Relaxed surfaces of Li2HfCl6 (R-3)

Miller indices refer to the conventional cell with roughly a = 6.2 Å, c = 17.2 Å. A slab's termination, or an adsorbate's site, needn't be the most stable one. Unless it was free, the lattice is the bulk crystal's, which may come from another functional.

A (0001) slab (18 Cl, 3 Hf and 6 Li atoms), relaxed in r2SCAN+rVV10:
27
Lattice="6.236 0 0 -3.118 5.4006 0 0 0 29.2888" pbc="T T F"
Cl 1.006 1.745 7.374
Cl -2.109 3.657 7.374
Cl 1.104 5.399 7.374
Hf 0 0 8.773
Li 3.118 1.8 8.769
Li 0 3.6 8.775
Cl 2.015 0.004 10.169
Cl 5.225 1.743 10.169
Cl 2.114 3.653 10.169
Cl 1.013 1.858 13.248
Cl -2.016 3.595 13.248
Cl 1.003 5.349 13.248
Li 0 0 14.639
Hf 0 3.6 14.644
Li 3.118 1.8 14.65
Cl -1.003 1.852 16.04
Cl 2.016 3.606 16.04
Cl -1.013 5.343 16.04
Cl 4.129 0.057 19.12
Cl 1.103 1.796 19.12
Cl 4.122 3.547 19.12
Li 0 0 20.52
Hf 3.118 1.8 20.516
Li 0 3.6 20.514
Cl 2.112 0.055 21.915
Cl 5.132 1.802 21.915
Cl 2.109 3.544 21.915

A (10-17) slab (30 Cl, 5 Hf and 10 Li atoms), relaxed in r2SCAN+rVV10:
45
Lattice="6.236 0 0 -3.118 13.8555 0 0 0 27.9495" pbc="T T F"
Cl 1.949 12.721 7.461
Cl 1.941 0.57 8.044
Cl 5.195 2.09 8.848
Li -0.032 12.446 8.775
Hf 3.09 13.736 9.349
Cl 2.097 3.907 9.657
Cl -2.019 11.646 9.846
Li 3.096 1.641 10.14
Cl -1.115 5.481 10.395
Cl 1.112 13.239 10.726
Li -0.017 3.211 10.873
Cl 2.106 7.081 11.14
Cl 1 0.954 11.336
Hf 3.106 4.897 11.665
Cl -1.005 8.831 11.967
Cl 4.108 2.725 12.195
Li -0.006 6.536 12.429
Cl 2.02 10.407 12.713
Cl 1.091 4.314 12.927
Li 3.11 8.173 13.203
Cl -1 12.001 13.456
Cl 4.118 5.9 13.665
Hf 0 9.823 13.975
Cl 2.118 13.747 14.285
Cl 1 7.646 14.493
Li 3.126 11.474 14.746
Cl 2.027 1.477 15.022
Cl -2.02 9.24 15.236
Li 0.006 13.11 15.521
Cl 5.246 3.066 15.754
Cl 1.005 10.816 15.983
Hf 0.012 0.894 16.284
Cl 2.118 4.838 16.614
Cl -2.106 12.566 16.81
Li 3.135 2.581 17.077
Cl -1.112 6.408 17.224
Cl 4.233 0.31 17.555
Li 0.023 4.151 17.809
Cl 2.019 8.001 18.104
Cl 1.021 1.884 18.292
Hf 3.146 5.911 18.601
Cl 4.159 3.701 19.102
Li 0.032 7.201 19.174
Cl 1.177 5.221 19.905
Cl 4.287 6.926 20.489

A (01-15) slab (24 Cl, 4 Hf and 8 Li atoms), relaxed in r2SCAN+rVV10:
36
Lattice="6.236 0 0 3.118 10.6864 0 0 0 27.9536" pbc="T T F"
Cl 7.386 10.137 7.45
Cl 4.281 8.529 8.274
Li 3.132 10.595 8.71
Cl 7.266 7.145 9.287
Hf 6.248 9.402 9.468
Cl 1.996 0.853 9.659
Cl 4.12 5.459 10.344
Li 3.125 7.773 10.51
Cl 8.223 10.103 10.755
Cl 7.336 4.011 11.308
Li 6.24 6.324 11.448
Cl 5.226 8.62 11.587
Cl 4.126 2.539 12.276
Hf 3.117 4.768 12.48
Cl 2.112 6.994 12.691
Cl 1.004 0.926 13.352
Li 6.233 3.257 13.478
Cl 5.135 5.54 13.633
Cl 7.337 10.13 14.321
Li 3.121 1.727 14.475
Cl 2.114 4.058 14.602
Cl 4.124 8.677 15.263
Hf 6.237 0.216 15.473
Cl 5.228 2.445 15.678
Cl 7.246 7.05 16.367
Li 6.232 9.347 16.505
Cl 2.019 0.973 16.645
Cl 4.249 5.567 17.198
Li 3.111 7.897 17.444
Cl 8.352 10.212 17.61
Cl 7.358 4.131 18.295
Hf 6.224 6.268 18.486
Cl 5.206 8.525 18.667
Li 3.104 5.076 19.244
Cl 8.191 7.141 19.68
Cl 5.086 5.533 20.504

A (10-14) slab (24 Cl, 4 Hf and 8 Li atoms), relaxed in r2SCAN+rVV10:
36
Lattice="6.236 0 0 0 9.2213 0 0 0 29.4625" pbc="T T F"
Cl 5.076 8.661 7.422
Cl 1.951 0.941 8.416
Li 3.097 8.063 8.628
Cl 1.108 7.018 9.456
Hf 6.218 9.165 9.507
Cl 5.206 2.21 9.576
Li 3.11 1.446 10.726
Cl 4.241 8.337 10.713
Cl 2.113 3.754 10.815
Cl 1.01 0.48 11.698
Li 6.228 2.781 11.825
Cl 5.136 5.084 11.92
Cl 4.116 1.979 12.982
Hf 3.116 4.218 13.012
Cl 2.115 6.458 13.04
Cl 1.099 3.339 14.083
Li 0.003 5.624 14.151
Cl 5.226 7.955 14.27
Cl 4.128 4.697 15.193
Li 3.115 7.027 15.312
Cl 2.019 0.092 15.379
Cl 1.003 6.194 16.422
Cl 5.238 1.452 16.481
Hf 0.002 8.433 16.451
Cl 4.218 7.567 17.542
Li 3.126 0.65 17.638
Cl 2.108 2.95 17.764
Cl 1.005 8.898 18.647
Li 0.008 1.985 18.737
Cl 5.113 4.315 18.75
Cl 4.148 1.22 19.886
Hf 3.136 3.486 19.956
Cl 2.01 5.634 20.007
Li 0.021 4.589 20.834
Cl 1.167 2.489 21.046
Cl 4.278 3.991 22.041

A (0001) slab (24 Cl, 4 Hf and 8 Li atoms), relaxed in r2SCAN+rVV10 with the first 12 atoms held:
36
Lattice="6.236 0 0 -3.118 5.4006 0 0 0 35.0491" pbc="T T F"
Li 0 0 14.637
Hf 0 3.6 14.644
Li 3.118 1.8 14.651
Cl -1.003 1.848 16.028
Cl 2.019 3.607 16.028
Cl -1.016 5.345 16.028
Cl 4.134 0.055 19.021
Cl 1.099 1.793 19.021
Cl 4.121 3.552 19.021
Li 0 0 20.412
Hf 3.118 1.8 20.405
Li 0 3.6 20.398
Cl 1.005 1.744 7.387
Cl -2.11 3.658 7.387
Cl 1.105 5.399 7.387
Hf 0 0 8.788
Li 3.118 1.8 8.783
Li 0 3.6 8.788
Cl 2.015 0.003 10.186
Cl 5.226 1.743 10.186
Cl 2.113 3.654 10.186
Cl 1.012 1.86 13.242
Cl -2.013 3.595 13.242
Cl 1.002 5.347 13.242
Cl 2.116 0.054 21.807
Cl 5.131 1.806 21.807
Cl 2.106 3.541 21.807
Cl 1.005 1.747 24.863
Cl -2.108 3.657 24.863
Cl 1.103 5.397 24.863
Hf 0 0 26.261
Li 3.118 1.8 26.261
Li 0 3.6 26.267
Cl 2.013 0.002 27.662
Cl 5.228 1.743 27.662
Cl 2.113 3.656 27.662
